Relaxed structures: I4/mmm In(001) on Pnma IrSi(101)

5 cells of In(001) on 2 of IrSi(101), with [100] along [010]; the film is strained by +0.9% and −1.8% in the plane and +1.4% along its normal. The learned potential PET-MAD placed the film on the substrate, for up to three pairs of terminations. DFT then relaxed up to 6 Å on each side of the interface, with the rest of the substrate held and the rest of the film rigid, and the same atoms of each slab alone.

The interface (In25Ir24Si24), relaxed in r2SCAN+rVV10:
73
Lattice="3.2476 0 0 0 16.6799 0 0 0 35.84" pbc="T T F"
Si 0.804 4.07 6.62
Si 0.804 12.41 6.62
Si 0.807 0.392 7.051
Si 0.807 8.732 7.051
Ir 2.43 2.258 7.217
Ir 2.43 10.598 7.217
Ir 0.808 6.362 7.356
Ir 0.808 14.702 7.356
Ir 2.431 8.289 8.911
Ir 2.431 16.629 8.911
Ir 0.808 4.035 8.991
Ir 0.808 12.374 8.991
Si 2.433 5.847 9.055
Si 2.433 14.187 9.055
Si 2.435 2.252 9.638
Si 2.435 10.592 9.638
Si 0.809 0.346 10.633
Si 0.809 8.686 10.633
Si 0.814 5.109 11.155
Si 0.814 13.449 11.155
Ir 2.436 6.856 11.333
Ir 2.436 15.196 11.333
Ir 0.812 2.663 11.384
Ir 0.812 11.003 11.384
Ir 2.433 4.61 13.033
Ir 0.812 0.41 13.078
Ir 0.809 8.752 13.078
Ir 2.439 12.948 13.068
Si 2.435 2.171 13.257
Si 2.434 10.509 13.27
Si 2.428 6.929 13.768
Si 2.442 15.267 13.783
Si 0.806 5.026 14.746
Si 0.817 13.366 14.793
Si 0.811 1.453 15.318
Si 0.815 9.772 15.33
Ir 2.429 3.222 15.453
Ir 0.801 7.338 15.506
Ir 2.438 11.525 15.49
Ir 0.822 15.699 15.514
Ir 2.447 0.957 17.147
Ir 0.776 5.065 17.245
Ir 2.442 9.225 17.183
Si 2.413 6.826 17.297
Ir 0.82 13.415 17.261
Si 2.451 15.225 17.315
Si 2.399 3.313 17.824
Si 2.47 11.584 17.862
In 0.838 1.218 19.368
In 0.828 8.85 19.385
In 0.898 14.915 19.765
In 0.529 5.201 19.953
In 0.923 11.949 20.054
In 2.082 3.148 21.675
In 1.98 7.085 21.809
In 0.24 0.183 22.125
In 0.181 10.057 22.189
In 2.666 13.597 22.169
In 1.571 1.876 24.474
In 1.571 5.212 24.474
In 1.571 8.548 24.474
In 1.571 11.884 24.474
In 1.571 15.22 24.474
In 3.195 0.2 26.832
In 3.195 3.535 26.832
In 3.195 6.872 26.832
In 3.195 10.207 26.832
In 3.195 13.543 26.832
In 1.572 1.872 29.207
In 1.572 5.208 29.207
In 1.572 8.543 29.207
In 1.572 11.88 29.207
In 1.572 15.215 29.207

The strained slab of I4/mmm In(001) alone (In25), relaxed in r2SCAN+rVV10:
25
Lattice="3.2476 0 0 0 16.6799 0 0 0 23.04" pbc="T T F"
In 1.518 1.885 6.641
In 1.518 5.221 6.641
In 1.518 8.557 6.641
In 1.518 11.893 6.641
In 1.518 15.229 6.641
In 3.143 0.217 9.107
In 3.143 3.553 9.107
In 3.143 6.889 9.107
In 3.143 10.225 9.107
In 3.143 13.561 9.107
In 1.52 1.886 11.52
In 1.52 5.222 11.52
In 1.52 8.558 11.52
In 1.52 11.894 11.52
In 1.52 15.23 11.52
In 3.144 0.21 13.878
In 3.144 3.546 13.878
In 3.144 6.882 13.878
In 3.144 10.218 13.878
In 3.144 13.554 13.878
In 1.52 1.882 16.253
In 1.52 5.218 16.253
In 1.52 8.554 16.253
In 1.52 11.89 16.253
In 1.52 15.226 16.253
